Relaxed structures from a DFT study of these cases:
- solid Ru(C9H12)(acac)2 (C9H12 has SMILES C1=CC2CC=CC(C1)C2); molecular crystal, 2 formula units per primitive cell
- gaseous Ru(C9H12)(acac)2 (C9H12 has SMILES C1=CC2CC=CC(C1)C2); 2 formula units per primitive cell

They can include metastable forms, forms that only their symmetry keeps from distorting, and reference structures, such as a clean host or a free molecule. Many lattices were held, and may come from another functional.

The crystal (RuC19H26O4), relaxed in rev-vdW-DF2 with the lattice free:
{"group": "P-1", "cell": {"a": 7.718, "b": 10.063, "c": 12.141, "alpha": 84.66, "beta": 76.69, "gamma": 70.97}, "sites": [["C", "2i", 0.0101, 0.2484, 0.4444], ["C", "2i", 0.0279, 0.5017, 0.8217], ["C", "2i", 0.0691, 0.6204, 0.8667], ["C", "2i", 0.0815, 0.9993, 0.8229], ["C", "2i", 0.0855, 0.8726, 0.1419], ["C", "2i", 0.1043, 0.8126, 0.4752], ["C", "2i", 0.1764, 0.2723, 0.4747], ["C", "2i", 0.2177, 0.4041, 0.7602], ["C", "2i", 0.2452, 0.6007, 0.8915], ["C", "2i", 0.254, 0.9905, 0.848], ["C", "2i", 0.2645, 0.84, 0.4908], ["C", "2i", 0.3153, 0.4898, 0.6707], ["C", "2i", 0.3337, 0.3434, 0.8507], ["C", "2i", 0.3677, 0.9126, 0.3972], ["C", "2i", 0.4032, 0.4593, 0.8799], ["C", "2i", 0.4077, 0.1173, 0.1402], ["C", "2i", 0.4205, 0.8775, 0.8236], ["C", "2i", 0.4365, 0.5289, 0.2185], ["C", "2i", 0.478, 0.5191, 0.679], ["H", "2i", 0.0398, 0.5555, 0.1082], ["H", "2i", 0.0444, 0.7779, 0.1415], ["H", "2i", 0.0503, 0.2912, 0.0953], ["H", "2i", 0.0601, 0.8485, 0.3955], ["H", "2i", 0.0693, 0.4567, 0.2359], ["H", "2i", 0.1383, 0.3844, 0.4953], ["H", "2i", 0.1597, 0.8907, 0.0552], ["H", "2i", 0.1838, 0.8557, 0.1984], ["H", "2i", 0.197, 0.3195, 0.718], ["H", "2i", 0.2167, 0.2083, 0.5486], ["H", "2i", 0.2443, 0.3101, 0.9256], ["H", "2i", 0.2573, 0.6762, 0.9465], ["H", "2i", 0.2591, 0.0804, 0.8896], ["H", "2i", 0.278, 0.9699, 0.3386], ["H", "2i", 0.2806, 0.1599, 0.2058], ["H", "2i", 0.2818, 0.4979, 0.587], ["H", "2i", 0.2975, 0.2507, 0.4026], ["H", "2i", 0.3245, 0.6313, 0.2338], ["H", "2i", 0.3721, 0.4529, 0.2006], ["H", "2i", 0.3912, 0.1853, 0.0638], ["H", "2i", 0.4191, 0.0104, 0.119], ["H", "2i", 0.4195, 0.9857, 0.4323], ["H", "2i", 0.433, 0.4546, 0.3984], ["H", "2i", 0.4526, 0.4331, 0.9601], ["H", "2i", 0.4552, 0.2505, 0.8208], ["H", "2i", 0.4914, 0.8334, 0.3494], ["O", "2i", 0.0114, 0.7089, 0.6566], ["O", "2i", 0.0498, 0.9045, 0.7742], ["O", "2i", 0.3347, 0.8069, 0.5794], ["O", "2i", 0.4442, 0.7623, 0.7755], ["Ru", "2i", 0.2352, 0.708, 0.7256]]}

A free molecule (19 C, 26 H, 4 O and 1 Ru atoms), relaxed in rev-vdW-DF2:
50
pbc="F F F"
H -1.724 -3.798 1.293
H -0.686 2.741 3.329
H -2.677 -3.241 -1.977
H -3.799 -2.314 -0.967
H -3.248 -3.93 -0.423
H 0.139 -2.34 3.811
H 1.295 -3.292 2.865
H -0.35 -3.938 3.16
H -2.991 2.472 3.25
H -3.504 0.864 2.644
H -3.613 2.275 1.581
H 1.54 3.18 3.7
H 2.551 3.186 2.219
H 2.584 1.781 3.297
H 1.363 1.376 -4.239
H 2.782 0.443 -3.712
H -0.807 0.677 -4.045
H -1.331 -0.644 -2.976
H 3.783 0.628 -1.663
H 3.012 1.381 -0.248
H 2.295 2.605 -2.323
H 0.946 -1.183 -3.892
H -1.636 1.511 -1.66
H 2.544 -1.112 -0.081
H 0.381 2.639 -0.823
H 0.899 -2.078 -1.632
O -1.373 -1.276 -0.863
O 0.398 -1.243 1.437
O -1.59 0.72 0.849
O 1.259 1.226 1.082
C -1.266 -2.878 0.931
C -0.505 2.101 2.467
C -1.782 -2.33 -0.252
C -0.225 -2.329 1.7
C -1.625 1.517 1.85
C 0.829 1.911 2.08
C -2.945 -3.008 -0.935
C 0.229 -3.029 2.957
C -3.009 1.81 2.375
C 1.93 2.563 2.881
C 1.777 0.78 -3.408
C -0.584 0.153 -3.095
C 2.809 0.823 -1.173
C 1.882 1.602 -2.117
C 0.846 -0.405 -3.116
C -0.654 1.104 -1.925
C 2.1 -0.47 -0.849
C 0.502 1.755 -1.458
C 1.168 -1.022 -1.746
Ru 0.082 0.036 -0.157

A free molecule (19 C, 26 H, 4 O and 1 Ru atoms), relaxed in rev-vdW-DF2:
50
pbc="F F F"
H -1.766 -3.736 1.383
H -0.711 2.776 3.283
H -3.269 -3.912 -0.348
H -2.671 -3.282 -1.918
H -3.796 -2.31 -0.954
H -0.403 -3.838 3.26
H 0.088 -2.223 3.868
H 1.249 -3.21 2.966
H -3.519 0.893 2.595
H -3.626 2.288 1.51
H -3.016 2.512 3.18
H 2.564 1.832 3.274
H 1.511 3.231 3.659
H 2.53 3.228 2.183
H 1.407 1.279 -4.266
H 2.823 0.361 -3.703
H -0.763 0.583 -4.077
H -1.296 -0.713 -2.982
H 3.803 0.595 -1.65
H 3.018 1.38 -0.261
H 2.32 2.554 -2.37
H 0.989 -1.271 -3.863
H -1.616 1.471 -1.72
H 2.55 -1.109 -0.039
H 0.392 2.621 -0.889
H 0.921 -2.112 -1.583
O -1.359 -1.295 -0.855
O 0.389 -1.205 1.461
O -1.594 0.737 0.809
O 1.253 1.254 1.056
C -1.293 -2.834 0.995
C -0.523 2.13 2.426
C -1.788 -2.322 -0.213
C -0.251 -2.274 1.754
C -1.637 1.542 1.804
C 0.814 1.945 2.046
C -2.95 -3.012 -0.888
C 0.184 -2.939 3.037
C -3.026 1.837 2.316
C 1.909 2.608 2.848
C 1.814 0.703 -3.417
C -0.549 0.082 -3.113
C 2.825 0.8 -1.174
C 1.906 1.556 -2.145
C 0.881 -0.475 -3.107
C -0.631 1.06 -1.966
C 2.114 -0.485 -0.826
C 0.52 1.723 -1.503
C 1.191 -1.06 -1.719
Ru 0.088 0.034 -0.167
